Relaxed point defects in Li2ZnSi2Te2Se4 (P1)

Each is one defect in a periodic cell, named by the atoms that it adds and removes. Nearby atoms may have rearranged, and its site needn't be the most stable one. Unless it was free, the lattice is the bulk crystal's, which may come from another functional.

Se in place of one Si atom (Li10Se21Si9Te10Zn5, charge +1, atomic moments summing to 0.6 μB), relaxed in r2SCAN:
55
Lattice="3.7414 -6.1121 6.7132 10.3527 6.0607 -0.0194 -0.2415 12.1483 6.6145" pbc="T T T"
Te 4.552 4.019 2.228
Se 8.174 6.064 2.211
Se 8.205 1.907 2.34
Se 1.062 1.926 2.444
Si 9.221 7.819 3.004
Se 5.917 1.781 3.131
Li 2.549 0.054 3.33
Li 2.042 4.048 3.375
Li 9.06 4.062 3.415
Li 5.955 6.142 3.382
Te 12.754 1.691 5.644
Te 2.105 7.782 5.638
Te 9.077 7.79 5.611
Se 9.028 11.797 5.707
Se 2.301 -0.366 5.838
Se 9.329 -0.285 5.829
Se 9.101 15.988 5.833
Se 6.012 -2.308 5.866
Se 2.419 3.751 5.898
Se 9.345 3.774 5.919
Se 5.746 5.576 5.87
Se 5.714 9.827 5.894
Se 2.095 11.807 5.871
Te 5.629 1.456 6.182
Si 8.198 -2.144 6.398
Si 11.538 3.83 6.434
Si 0.921 9.958 6.429
Si 7.908 9.951 6.38
Zn 8 13.889 6.487
Si 4.556 3.791 6.605
Zn 4.693 7.691 6.637
Zn 11.595 7.778 6.619
Zn 4.927 -4.384 6.695
Zn 8.273 1.728 6.791
Se 5.028 0.195 8.825
Se 4.61 12.143 8.768
Se 11.667 12.108 8.817
Se 8.259 6.089 8.902
Te 8.124 9.971 8.949
Te 11.78 3.843 8.997
Te 11.404 15.965 8.982
Se 4.513 8.006 9.09
Se 11.501 7.991 9.08
Te 4.737 3.982 9.167
Se 8.267 1.989 9.251
Si 2.329 7.804 9.678
Si 9.317 7.842 9.673
Si 6.078 1.933 9.808
Li 12.995 6.142 9.902
Li 9.428 12.194 9.942
Li 5.551 10.122 9.989
Li 9.248 4.152 10.122
Li 6.062 6.241 10.092
Li 12.481 10.101 10.063
Te 9.184 7.857 12.289

Te in place of one Li atom (Li9Se20Si10Te11Zn5, charge +1), loosely relaxed in r2SCAN:
55
Lattice="3.7414 -6.1121 6.7132 10.3527 6.0607 -0.0194 -0.2415 12.1483 6.6145" pbc="T T T"
Se 8.334 6.053 2.178
Te 4.742 3.76 2.298
Se 8.211 1.886 2.467
Se 1.093 2.022 2.476
Si 6.019 1.714 2.987
Si 9.193 7.852 3.072
Li 5.987 6.035 3.197
Li 2.743 0.071 3.327
Li 9.142 4.025 3.406
Te 1.461 4.351 3.731
Te 5.776 1.745 5.603
Te 12.81 1.707 5.647
Te 2.108 7.865 5.571
Se 5.633 5.78 5.724
Te 9.051 7.776 5.66
Se 2.351 -0.388 5.84
Se 5.748 9.905 5.837
Se 2.06 11.849 5.844
Se 9.064 15.965 5.798
Se 9.445 -0.354 5.867
Se 9.395 3.769 5.906
Se 9.068 11.815 5.904
Se 6.112 -2.19 5.976
Se 2.366 3.713 6.244
Si 11.574 3.818 6.437
Si 4.657 3.899 6.442
Si 0.871 9.997 6.405
Si 8.328 -2.217 6.477
Si 7.909 9.965 6.459
Zn 5.011 -4.269 6.555
Zn 8.296 1.679 6.626
Zn 4.648 7.859 6.624
Zn 7.982 13.897 6.626
Zn 11.543 7.601 6.733
Se 4.577 0.342 8.733
Se 11.646 12.154 8.849
Se 8.274 6.016 8.894
Se 4.744 12.074 8.859
Te 11.704 3.818 9.021
Te 4.84 4.021 9.012
Te 8.076 9.896 9.025
Te 1.109 9.973 8.974
Se 8.12 1.768 9.096
Se 4.523 8.01 9.087
Se 11.481 7.93 9.157
Si 5.944 1.858 9.687
Si 2.334 7.845 9.664
Si 9.297 7.776 9.713
Li 9.113 3.941 10.033
Li 12.557 10.106 9.981
Li 9.402 12.141 9.964
Li 12.858 6.069 10.146
Li 6.092 6.254 10.063
Li 5.541 10.094 10.094
Te 9.194 7.763 12.308

Te in place of one Li atom (Li9Se20Si10Te11Zn5, charge +3), relaxed in r2SCAN:
55
Lattice="3.7414 -6.1121 6.7132 10.3527 6.0607 -0.0194 -0.2415 12.1483 6.6145" pbc="T T T"
Se 8.142 6.065 2.186
Se 0.896 2.142 2.338
Te 4.543 3.74 2.33
Te 1.357 -2.169 2.439
Se 8.087 1.873 2.401
Si 5.945 1.786 3.067
Si 9.083 7.822 3.074
Li 5.817 6.088 3.269
Te 2.689 0.271 3.439
Li 8.932 4.068 3.435
Li 2.013 4.194 3.468
Te 5.695 1.667 5.644
Te 2.131 7.836 5.603
Te 12.792 1.586 5.714
Te 9.067 7.738 5.667
Se 5.717 5.689 5.792
Se 9.128 11.774 5.788
Se 6.058 -2.242 5.928
Se 9.343 3.681 5.887
Se 2.362 3.808 5.906
Se 5.761 9.886 5.917
Se 2.183 11.871 5.854
Se 9.149 15.998 5.89
Se 9.407 -0.392 5.954
Se 2.336 -0.476 6.091
Si 0.991 10.02 6.291
Si 4.555 3.876 6.448
Si 7.95 9.956 6.428
Zn 4.989 -4.334 6.548
Si 8.251 -2.252 6.461
Si 11.472 3.669 6.509
Zn 8.042 13.847 6.522
Zn 4.687 7.774 6.586
Zn 8.234 1.615 6.714
Zn 11.563 7.884 6.724
Se 8.339 6.067 8.832
Se 4.787 12.009 8.784
Se 11.458 12.567 8.758
Se 4.93 0.014 8.876
Te 4.701 3.886 9.015
Te 11.685 3.858 9.049
Te 8.217 9.967 8.988
Se 8.139 1.926 9.141
Se 4.591 7.939 9.098
Se 11.556 8.01 9.157
Si 5.951 1.776 9.699
Si 9.354 7.805 9.693
Si 2.474 7.892 9.799
Li 6.119 6.07 9.981
Li 13.06 6.143 10.005
Li 12.389 10.297 9.972
Li 9.093 4.064 10.126
Li 5.708 9.958 10.059
Li 9.32 12.266 10.103
Te 9.225 7.777 12.297

Te in place of one Li atom (Li9Se20Si10Te11Zn5, charge -1), loosely relaxed in r2SCAN:
55
Lattice="3.7414 -6.1121 6.7132 10.3527 6.0607 -0.0194 -0.2415 12.1483 6.6145" pbc="T T T"
Te 4.541 3.66 2.272
Se 8.081 6.013 2.277
Te 1.345 -2.132 2.369
Se 1.039 1.797 2.434
Se 8.212 1.947 2.451
Si 6.02 1.742 2.977
Si 9.227 7.741 2.992
Li 5.746 5.954 3.236
Li 2.723 0.073 3.275
Li 9.146 4.076 3.415
Te 1.775 4.94 4.002
Te 5.799 1.743 5.594
Te 12.792 1.719 5.639
Te 1.934 7.741 5.57
Te 9.112 7.818 5.627
Se 2.349 -0.387 5.812
Se 5.695 5.742 5.761
Se 5.684 9.82 5.827
Se 2.092 11.946 5.809
Se 9.107 16.048 5.807
Se 6.068 -2.239 5.91
Se 9.404 -0.357 5.866
Se 9.396 3.768 5.919
Se 8.934 11.826 5.866
Se 2.451 3.713 6.329
Si 8.264 -2.222 6.447
Si 11.582 3.824 6.443
Si 7.855 9.936 6.415
Si 0.967 10.058 6.383
Si 4.707 3.885 6.544
Zn 4.511 7.749 6.539
Zn 8.012 13.998 6.603
Zn 4.963 -4.302 6.715
Zn 8.292 1.683 6.669
Zn 11.599 7.635 6.71
Se 4.701 0.382 8.557
Se 8.29 6.01 8.922
Se 4.794 12.054 8.882
Se 11.57 12.138 8.896
Te 11.791 3.791 9.008
Se 4.444 7.983 9.014
Te 8.097 9.855 8.985
Se 8.135 1.82 9.134
Te 4.927 4.067 9.087
Se 11.548 7.86 9.161
Si 5.935 1.823 9.717
Si 9.359 7.756 9.704
Si 2.265 7.854 9.658
Li 9.201 3.953 10.02
Li 5.542 10.019 10.041
Li 12.614 10.086 9.97
Li 9.322 12.152 9.966
Li 13.112 5.971 10.104
Li 6.096 6.334 10.064
Te 9.232 7.796 12.295

Te in place of one Li atom (Li9Se20Si10Te11Zn5, charge -3), loosely relaxed in r2SCAN:
55
Lattice="3.7414 -6.1121 6.7132 10.3527 6.0607 -0.0194 -0.2415 12.1483 6.6145" pbc="T T T"
Te 4.674 3.508 2.268
Se 7.887 6.018 2.407
Se 0.935 1.79 2.504
Si 6.105 1.44 2.85
Si 9.114 7.723 3.028
Li 2.72 0.031 3.177
Li 9.035 3.958 3.303
Li 5.451 5.955 3.453
Te 1.889 4.995 4.05
Te 5.812 1.799 5.324
Te 1.926 7.715 5.544
Te 12.773 1.745 5.673
Te 9.093 7.797 5.658
Se 2.335 -0.359 5.785
Se 9.375 3.738 5.842
Se 5.671 9.746 5.771
Se 8.918 11.769 5.766
Se 6.043 -2.189 5.949
Se 9.383 -0.347 5.923
Se 9.034 16.151 5.903
Se 5.637 5.705 5.96
Se 2.139 12.072 6.012
Si 0.973 10.099 6.235
Se 2.457 3.769 6.411
Si 11.544 3.86 6.4
Si 7.823 9.91 6.39
Si 8.241 -2.209 6.499
Zn 8.079 13.98 6.485
Zn 8.117 1.679 6.58
Zn 4.501 7.687 6.62
Zn 11.642 7.739 6.649
Zn 4.918 -4.213 6.791
Si 4.79 3.754 6.91
Se 4.726 0.502 8.574
Se 4.719 11.89 8.617
Se 8.209 6.027 8.949
Se 8.051 13.903 8.902
Te 11.401 16.033 8.927
Te 11.753 3.811 8.982
Te 8.071 9.863 8.972
Se 11.585 12.11 8.957
Se 8.049 1.923 9.066
Se 11.531 7.817 9.141
Se 4.421 8.019 9.092
Te 4.765 4.294 9.569
Si 5.856 2.047 9.723
Si 9.342 7.756 9.675
Si 2.234 7.87 9.69
Li 9.18 3.974 9.986
Li 13.199 5.893 10.037
Li 9.353 12.098 10.029
Li 12.486 10.036 10.098
Li 5.493 10.09 10.072
Li 6.13 6.469 10.278
Te 9.247 7.846 12.249

Te in place of one Li atom (Li9Se20Si10Te11Zn5, charge +2, atomic moments summing to 0.6 μB), relaxed in r2SCAN:
55
Lattice="3.7414 -6.1121 6.7132 10.3527 6.0607 -0.0194 -0.2415 12.1483 6.6145" pbc="T T T"
Se 8.182 6.05 2.2
Se 0.907 2.206 2.299
Te 4.597 3.805 2.329
Se 8.118 1.86 2.401
Si 9.122 7.826 3.049
Si 5.982 1.828 3.081
Li 5.879 6.107 3.278
Li 9.033 4.034 3.387
Li 2.044 4.202 3.46
Te 2.73 0.47 3.62
Te 12.768 1.643 5.642
Te 2.11 7.824 5.591
Te 5.778 1.73 5.659
Te 9.083 7.761 5.651
Se 5.707 5.718 5.797
Se 2.123 11.82 5.83
Se 9.104 11.779 5.782
Se 9.095 15.975 5.833
Se 6.058 -2.268 5.917
Se 9.396 -0.367 5.92
Se 2.377 3.805 5.909
Se 9.385 3.77 5.878
Se 5.748 9.897 5.915
Se 2.418 -0.406 6.198
Si 0.93 9.968 6.345
Si 7.937 9.958 6.424
Zn 4.969 -4.377 6.534
Si 8.248 -2.227 6.458
Si 11.524 3.723 6.497
Si 4.567 3.893 6.454
Zn 8.023 13.859 6.519
Zn 4.649 7.791 6.599
Zn 8.309 1.69 6.711
Zn 11.571 7.883 6.739
Se 11.567 12.2 8.803
Se 4.95 0.011 8.87
Se 8.276 6.065 8.866
Se 4.711 12.082 8.882
Te 11.389 15.972 8.936
Te 4.73 3.873 9.017
Te 8.153 9.948 8.99
Te 11.656 3.835 9.057
Se 4.511 7.95 9.077
Se 8.173 1.92 9.15
Se 11.517 7.978 9.171
Si 5.977 1.764 9.702
Si 2.34 7.815 9.671
Si 9.314 7.8 9.704
Li 6.038 6.112 10.002
Li 13.05 6.102 9.984
Li 5.618 9.967 10.043
Li 12.48 10.172 10.016
Li 9.382 12.208 10.043
Li 9.078 4.071 10.133
Te 9.2 7.781 12.313

Te in place of one Li atom (Li9Se20Si10Te11Zn5, charge -2, atomic moments summing to 0.5 μB), loosely relaxed in r2SCAN:
55
Lattice="3.7414 -6.1121 6.7132 10.3527 6.0607 -0.0194 -0.2415 12.1483 6.6145" pbc="T T T"
Te 4.605 3.56 2.274
Te 11.653 3.912 2.362
Se 7.936 6.025 2.354
Se 0.958 1.788 2.476
Si 6.062 1.564 2.909
Si 9.14 7.732 3.014
Li 2.718 0.06 3.22
Li 9.059 4.027 3.356
Li 5.541 5.958 3.364
Te 1.821 4.977 4.034
Te 5.794 1.76 5.44
Te 1.926 7.731 5.574
Te 9.092 7.814 5.647
Te 12.768 1.733 5.669
Se 2.334 -0.371 5.799
Se 5.669 9.781 5.807
Se 8.924 11.798 5.815
Se 6.046 -2.227 5.932
Se 9.385 -0.36 5.906
Se 9.37 3.751 5.879
Se 5.651 5.714 5.874
Se 2.102 11.997 5.924
Se 9.075 16.101 5.868
Se 2.426 3.753 6.381
Si 11.547 3.848 6.423
Si 7.832 9.927 6.409
Si 0.965 10.068 6.373
Si 8.243 -2.225 6.478
Zn 8.041 13.986 6.545
Zn 8.182 1.679 6.621
Zn 4.502 7.714 6.59
Zn 11.614 7.688 6.679
Zn 4.928 -4.265 6.763
Si 4.712 3.83 6.751
Se 4.719 0.466 8.571
Se 4.745 11.952 8.725
Se 8.236 6.018 8.939
Se 11.565 12.125 8.936
Te 11.762 3.814 8.997
Te 8.078 9.858 8.984
Se 8.008 13.997 8.981
Se 8.078 1.889 9.102
Se 4.419 8.003 9.064
Se 11.531 7.833 9.153
Te 4.806 4.213 9.342
Si 5.882 1.974 9.729
Si 9.342 7.753 9.693
Si 2.238 7.858 9.69
Li 9.185 3.97 10.011
Li 9.325 12.124 10.009
Li 13.16 5.936 10.071
Li 5.511 10.053 10.061
Li 12.522 10.054 10.054
Li 6.109 6.404 10.191
Te 9.235 7.816 12.276

Te in place of one Zn atom (Li10Se20Si10Te11Zn4, charge +2), loosely relaxed in r2SCAN:
55
Lattice="3.7414 -6.1121 6.7132 10.3527 6.0607 -0.0194 -0.2415 12.1483 6.6145" pbc="T T T"
Se 8.202 6.096 2.185
Te 4.69 3.93 2.339
Se 8.061 1.918 2.443
Se 1.058 1.982 2.662
Si 5.88 1.777 3.032
Si 9.127 7.857 3.078
Li 2.615 -0.005 3.378
Li 9.045 4.054 3.369
Li 2.129 4.215 3.421
Li 5.952 6.177 3.365
Te 5.757 1.759 5.641
Te 2.123 7.693 5.628
Te 12.638 1.678 5.656
Te 9.096 7.788 5.667
Se 2.149 11.516 5.699
Se 9.464 -0.207 5.849
Se 9.053 11.798 5.827
Se 9.054 15.9 5.816
Se 6.187 -1.883 5.91
Se 2.397 -0.368 5.884
Se 2.386 3.789 5.893
Se 9.408 3.776 5.872
Se 5.721 5.733 5.875
Se 5.724 9.878 5.9
Si 0.859 9.769 6.401
Si 7.905 9.958 6.433
Si 8.41 -2.079 6.494
Si 4.565 3.887 6.462
Si 11.549 3.912 6.509
Zn 7.931 13.83 6.608
Te 5.136 -4.289 6.689
Zn 8.248 1.766 6.715
Zn 4.664 7.803 6.685
Zn 11.662 7.782 6.661
Se 4.561 12.202 8.815
Se 4.878 -0.005 8.905
Se 8.316 6.041 8.879
Se 11.596 12.121 8.896
Te 11.384 15.987 8.944
Te 4.734 3.841 9.028
Te 8.073 9.917 8.994
Te 11.722 3.877 9.069
Se 11.51 7.97 9.11
Se 8.153 1.882 9.159
Se 4.502 8.002 9.186
Si 2.293 7.832 9.637
Si 5.958 1.718 9.721
Si 9.323 7.817 9.676
Li 6.037 6.084 9.875
Li 5.492 10.195 9.944
Li 9.302 12.206 9.918
Li 13.016 6.147 10.047
Li 12.525 10.081 10.019
Li 9.123 4.021 10.111
Te 9.125 7.835 12.292

Te in place of one Zn atom (Li10Se20Si10Te11Zn4, charge +1, atomic moments summing to 0.6 μB), loosely relaxed in r2SCAN:
55
Lattice="3.7414 -6.1121 6.7132 10.3527 6.0607 -0.0194 -0.2415 12.1483 6.6145" pbc="T T T"
Se 4.783 0.034 2.236
Se 8.223 6.073 2.201
Te 4.691 3.939 2.332
Se 8.045 1.902 2.44
Se 1.08 1.991 2.766
Si 5.862 1.775 3.033
Si 9.146 7.849 3.07
Li 2.58 -0.022 3.405
Li 9.055 4.03 3.383
Li 2.131 4.226 3.445
Li 5.967 6.178 3.363
Te 12.737 1.728 5.64
Te 5.759 1.765 5.639
Te 2.073 7.631 5.622
Se 2.204 11.435 5.602
Te 9.057 7.801 5.668
Se 9.011 11.799 5.801
Se 9.057 15.896 5.802
Se 6.176 -1.906 5.921
Se 2.369 -0.361 5.893
Se 9.522 -0.179 5.866
Se 2.379 3.787 5.911
Se 9.365 3.864 5.896
Se 5.705 5.742 5.873
Se 5.691 9.888 5.897
Si 11.543 3.869 6.449
Si 0.88 9.776 6.356
Si 7.871 9.96 6.429
Si 8.402 -2.016 6.474
Si 4.558 3.886 6.459
Zn 7.932 13.847 6.602
Zn 8.279 1.803 6.676
Zn 4.6 7.805 6.666
Zn 11.632 7.775 6.651
Te 5.542 -4.335 6.9
Se 4.863 -0.012 8.901
Se 8.297 6.047 8.907
Se 11.607 12.127 8.87
Te 11.369 15.988 8.905
Te 4.736 3.837 9.017
Te 11.703 3.838 9.032
Te 8.059 9.93 8.996
Se 8.142 1.867 9.143
Se 4.47 8.008 9.146
Se 11.496 7.982 9.109
Si 5.948 1.708 9.725
Si 2.266 7.846 9.673
Si 9.31 7.828 9.678
Li 5.992 6.102 9.859
Li 9.336 12.213 9.93
Li 12.978 6.114 10.013
Li 12.521 10.102 10.016
Li 5.47 10.162 9.972
Li 9.113 4.006 10.109
Te 9.126 7.883 12.289

Te in place of one Si atom (Li10Se20Si9Te11Zn5, charge +2), loosely relaxed in r2SCAN:
55
Lattice="3.7414 -6.1121 6.7132 10.3527 6.0607 -0.0194 -0.2415 12.1483 6.6145" pbc="T T T"
Te 4.633 4.061 2.194
Se 8.182 6.079 2.196
Se 1.071 1.932 2.427
Si 9.231 7.832 2.997
Te 5.893 1.786 3.222
Li 2.485 0.028 3.33
Li 2.1 4.032 3.323
Li 9.082 4.115 3.438
Li 6.022 6.18 3.457
Te 12.75 1.657 5.633
Te 9.065 7.776 5.597
Te 2.114 7.759 5.651
Se 9.038 11.785 5.687
Se 2.283 -0.389 5.825
Se 9.303 -0.281 5.793
Se 9.094 15.999 5.837
Se 6.014 -2.312 5.881
Se 2.435 3.695 5.86
Se 9.327 3.747 5.927
Se 5.762 5.503 5.908
Se 5.712 9.806 5.886
Se 2.109 11.782 5.878
Si 8.214 -2.171 6.333
Te 5.565 1.336 6.424
Si 11.531 3.8 6.423
Si 0.914 9.946 6.432
Si 7.905 9.942 6.369
Zn 8.011 13.883 6.421
Zn 11.568 7.747 6.604
Zn 4.922 -4.414 6.682
Si 4.514 3.786 6.695
Zn 4.735 7.659 6.654
Zn 8.302 1.71 6.849
Se 4.523 12.087 8.712
Se 5.033 0.343 8.792
Se 11.697 12.102 8.764
Se 8.261 6.094 8.865
Te 8.113 9.986 8.934
Se 7.996 14.119 8.906
Te 11.786 3.843 8.978
Te 11.39 15.939 8.976
Se 4.521 8 9.092
Se 11.49 8.02 9.054
Te 4.702 4.063 9.232
Se 8.296 2.004 9.293
Si 9.306 7.851 9.635
Si 2.337 7.792 9.668
Si 6.119 2.063 9.865
Li 12.9 6.157 9.894
Li 9.452 12.219 9.89
Li 5.534 10.107 9.985
Li 9.272 4.192 10.125
Li 6.102 6.286 10.112
Li 12.419 10.119 10.084
Te 9.183 7.828 12.25

Li in place of one Se atom (Li11Se19Si10Te10Zn5, charge +1), relaxed in r2SCAN:
55
Lattice="3.7414 -6.1121 6.7132 10.3527 6.0607 -0.0194 -0.2415 12.1483 6.6145" pbc="T T T"
Te 4.645 3.648 2.348
Se 8.186 6.057 2.264
Te 1.381 -2.166 2.42
Se 8.086 1.82 2.479
Se 1.021 2.013 2.492
Si 5.839 1.369 2.891
Si 9.176 7.84 3.053
Li 5.855 6.029 3.266
Li 9.055 3.993 3.38
Li 2.111 4.107 3.443
Li 2.306 0.158 3.541
Te 5.714 1.692 5.592
Te 2.153 7.873 5.64
Te 12.758 1.736 5.705
Te 9.072 7.826 5.672
Se 5.701 5.725 5.818
Se 9.123 11.839 5.784
Se 6.058 -2.242 5.912
Se 2.371 3.837 5.932
Se 9.37 3.817 5.898
Se 2.087 11.935 5.884
Se 9.183 16.03 5.886
Se 2.371 -0.336 5.962
Se 9.366 -0.306 5.971
Se 5.766 9.896 5.953
Si 4.572 3.856 6.414
Si 8.219 -2.153 6.54
Si 11.532 3.876 6.496
Si 1.001 10.002 6.466
Si 7.997 10.018 6.463
Zn 8.216 1.753 6.668
Zn 4.653 7.756 6.685
Zn 11.632 7.824 6.664
Zn 8.198 13.922 6.688
Zn 4.897 -4.238 6.755
Li 4.452 11.896 6.996
Se 11.69 12.157 8.917
Se 4.945 -0.032 8.972
Te 4.753 3.848 9.007
Se 8.229 6.074 8.971
Te 8.188 10.001 9.025
Se 8.17 1.887 9.147
Te 11.679 3.835 9.069
Se 11.504 7.964 9.132
Se 4.552 8.068 9.143
Si 5.984 1.742 9.719
Si 9.321 7.81 9.714
Si 2.363 7.853 9.74
Li 5.975 6.144 10.032
Li 13.018 6.085 9.966
Li 5.622 10.164 10.048
Li 9.112 4.026 10.115
Li 12.548 10.095 10.071
Li 9.46 12.263 10.073
Te 9.367 7.976 12.326

Li in place of one Se atom (Li11Se19Si10Te10Zn5, charge +3), relaxed in r2SCAN:
55
Lattice="3.7414 -6.1121 6.7132 10.3527 6.0607 -0.0194 -0.2415 12.1483 6.6145" pbc="T T T"
Te 4.359 3.462 2.336
Se 8.158 5.983 2.312
Se 0.958 2.02 2.49
Si 9.117 7.809 3.064
Li 5.803 6.028 3.298
Si 6.326 2.489 3.406
Li 9.223 3.956 3.354
Li 1.786 4.243 3.518
Li 2.056 0.127 3.591
Te 2.108 7.833 5.615
Te 5.835 1.745 5.74
Te 12.768 1.725 5.687
Te 9.076 7.809 5.677
Se 5.734 5.679 5.829
Se 9.136 11.834 5.774
Se 1.975 11.908 5.795
Se 2.392 3.788 5.921
Se 9.407 3.809 5.886
Se 5.793 9.823 5.879
Se 9.111 16.065 5.902
Se 6.079 -2.233 6.005
Se 2.406 -0.334 5.958
Se 9.47 -0.338 6.104
Si 0.945 9.966 6.428
Si 8.001 10 6.44
Si 8.272 -2.178 6.487
Si 4.533 3.913 6.54
Si 11.578 3.873 6.48
Zn 8.137 13.936 6.46
Zn 4.648 7.717 6.621
Li 4.324 11.72 6.589
Zn 11.623 7.791 6.672
Zn 4.874 -4.281 6.767
Zn 8.405 1.778 6.823
Se 4.967 0.089 8.783
Se 8.242 6.098 8.905
Se 11.63 12.14 8.88
Te 11.68 3.819 9.047
Te 1.19 9.956 8.976
Te 8.198 10.022 9.007
Se 7.837 13.816 9.027
Te 4.727 3.906 9.092
Se 4.52 7.968 9.073
Se 11.528 7.972 9.126
Se 8.197 1.93 9.247
Si 5.986 1.799 9.728
Si 2.347 7.805 9.712
Si 9.342 7.821 9.651
Li 13.033 6.088 9.91
Li 6.011 6.15 9.985
Li 9.156 4.098 10.072
Li 12.498 10.116 10.079
Li 5.744 9.78 10.162
Li 9.56 12.208 10.24
Te 9.316 7.91 12.286

Li in place of one Se atom (Li11Se19Si10Te10Zn5, charge -1), loosely relaxed in r2SCAN:
55
Lattice="3.7414 -6.1121 6.7132 10.3527 6.0607 -0.0194 -0.2415 12.1483 6.6145" pbc="T T T"
Se 8.106 6.006 2.203
Se 4.794 -0.038 2.328
Se 8.006 1.922 2.328
Te 4.581 3.842 2.273
Se 1.024 1.849 2.425
Te 11.625 3.874 2.362
Si 5.878 1.753 2.976
Si 9.194 7.715 3.056
Li 2.024 3.984 3.334
Li 5.824 6.118 3.252
Li 2.554 0.045 3.419
Li 9.006 3.978 3.373
Li 9.058 12.181 3.778
Te 5.652 1.821 5.643
Te 9.054 7.527 5.62
Te 2.131 8.017 5.634
Te 12.759 1.693 5.672
Se 5.547 5.77 5.787
Se 5.863 9.897 5.781
Se 5.999 -2.233 5.86
Se 2.427 -0.396 5.925
Se 9.244 -0.256 5.861
Se 2.228 3.74 5.881
Se 9.421 3.778 5.905
Se 2.24 11.951 5.862
Si 8.174 10.008 6.079
Zn 8.578 13.674 6.206
Si 8.188 -2.183 6.401
Si 4.438 3.928 6.443
Si 0.939 10.194 6.391
Si 11.599 3.84 6.499
Zn 4.706 7.944 6.601
Li 10.694 11.84 6.563
Zn 4.963 -4.318 6.661
Zn 8.168 1.785 6.659
Zn 11.529 7.644 6.656
Te 8.232 9.987 8.771
Se 8.171 6.114 8.923
Te 4.627 3.876 9.019
Se 11.512 12.118 9.023
Se 8 1.876 9.124
Te 11.71 3.76 9.085
Se 11.492 7.815 9.123
Se 4.465 7.973 9.075
Se 4.657 -0.042 9.202
Si 5.824 1.733 9.75
Si 2.283 7.871 9.692
Si 9.273 7.871 9.686
Li 5.66 10.104 9.918
Li 9.064 4.043 10.042
Li 9.168 12.28 9.999
Li 5.955 6.137 10.05
Li 12.414 9.993 10.082
Te 9.384 8 12.258
Se 12.894 10.171 12.561

Li in place of one Se atom (Li11Se19Si10Te10Zn5, charge -3), loosely relaxed in r2SCAN:
55
Lattice="3.7414 -6.1121 6.7132 10.3527 6.0607 -0.0194 -0.2415 12.1483 6.6145" pbc="T T T"
Se 8.398 6.014 2.052
Si 9.973 7.679 2.198
Te 4.771 3.833 2.406
Se 8.172 1.87 2.465
Li 2.583 -0.018 3.045
Si 5.991 1.648 3.112
Li 2.051 4.256 3.062
Li 6.195 6.191 3.322
Li 9.043 4.084 3.407
Li 10.969 7.894 4.399
Te 12.585 1.759 5.399
Se 1.899 3.682 5.47
Se 2.062 -0.105 5.608
Te 5.761 1.671 5.595
Se 5.346 5.657 5.698
Te 2.159 7.861 5.681
Se 9.071 15.923 5.742
Se 8.972 11.766 5.841
Se 9.326 -0.327 5.922
Se 9.306 3.872 5.928
Te 8.784 7.703 5.922
Se 5.697 9.907 5.916
Se 2.003 11.959 6.034
Se 5.989 -2.372 6.137
Si 11.541 3.964 6.283
Si 0.9 10 6.318
Si 7.865 9.899 6.537
Si 8.207 -2.18 6.58
Si 4.147 3.767 6.557
Zn 4.721 7.776 6.649
Zn 8.031 13.878 6.634
Zn 8.216 1.773 6.671
Zn 11.268 7.958 6.845
Zn 4.603 -4.406 6.914
Te 12.205 3.686 8.759
Se 11.688 11.992 8.781
Se 4.685 12.077 8.83
Se 4.905 0.313 8.898
Te 11.329 15.899 8.874
Se 4.521 8.002 9.119
Te 8.049 9.939 9.143
Se 8.266 1.89 9.151
Se 8.393 5.986 9.232
Se 11.583 7.995 9.22
Te 5.083 4.162 9.389
Si 2.293 7.777 9.536
Si 6.071 1.967 9.821
Si 9.377 7.85 9.818
Li 13.048 6.025 10.032
Li 12.802 10.103 9.981
Li 9.473 12.176 10.018
Li 9.604 3.904 10.063
Li 5.447 10.136 10.245
Li 6.194 6.37 10.352
Te 9.212 7.862 12.403

Li in place of one Se atom (Li11Se19Si10Te10Zn5, charge +2, atomic moments summing to 0.5 μB), loosely relaxed in r2SCAN:
55
Lattice="3.7414 -6.1121 6.7132 10.3527 6.0607 -0.0194 -0.2415 12.1483 6.6145" pbc="T T T"
Te 4.326 3.182 2.268
Se 8.138 5.944 2.324
Se 0.927 2.003 2.494
Si 9.09 7.783 3.068
Li 5.701 5.904 3.211
Li 9.292 3.864 3.265
Si 6.577 2.999 3.447
Li 1.965 4.211 3.457
Li 2.231 0.215 3.577
Te 5.813 1.803 5.61
Te 2.099 7.839 5.628
Te 12.758 1.716 5.694
Te 9.053 7.81 5.68
Se 9.39 3.779 5.835
Se 5.689 5.695 5.788
Se 9.098 11.848 5.769
Se 1.993 11.934 5.799
Se 2.381 3.795 5.915
Se 5.774 9.845 5.921
Se 9.139 16.053 5.934
Se 6.04 -2.236 5.958
Se 2.373 -0.343 5.963
Se 9.401 -0.326 6.157
Si 0.975 9.988 6.439
Si 8.216 -2.183 6.536
Si 4.545 3.885 6.511
Si 11.544 3.86 6.469
Si 7.997 10.012 6.457
Zn 4.624 7.721 6.62
Li 4.37 11.824 6.59
Zn 8.167 13.942 6.636
Zn 11.616 7.803 6.663
Zn 4.868 -4.254 6.766
Zn 8.275 1.791 6.797
Se 4.916 0.046 8.842
Se 8.264 6.084 8.917
Se 11.62 12.153 8.917
Te 11.624 3.779 9.042
Te 1.29 10.01 8.986
Te 8.238 10.024 9.019
Te 4.722 3.897 9.07
Se 4.544 7.93 9.083
Se 11.55 7.957 9.118
Se 7.768 13.705 9.061
Se 8.156 1.901 9.237
Si 5.944 1.771 9.721
Si 2.366 7.809 9.723
Si 9.365 7.818 9.663
Li 13.003 6.039 9.93
Li 6.031 6.115 9.985
Li 9.109 4.058 10.109
Li 5.763 9.792 10.118
Li 12.505 10.106 10.099
Li 9.539 12.283 10.287
Te 9.357 7.97 12.265
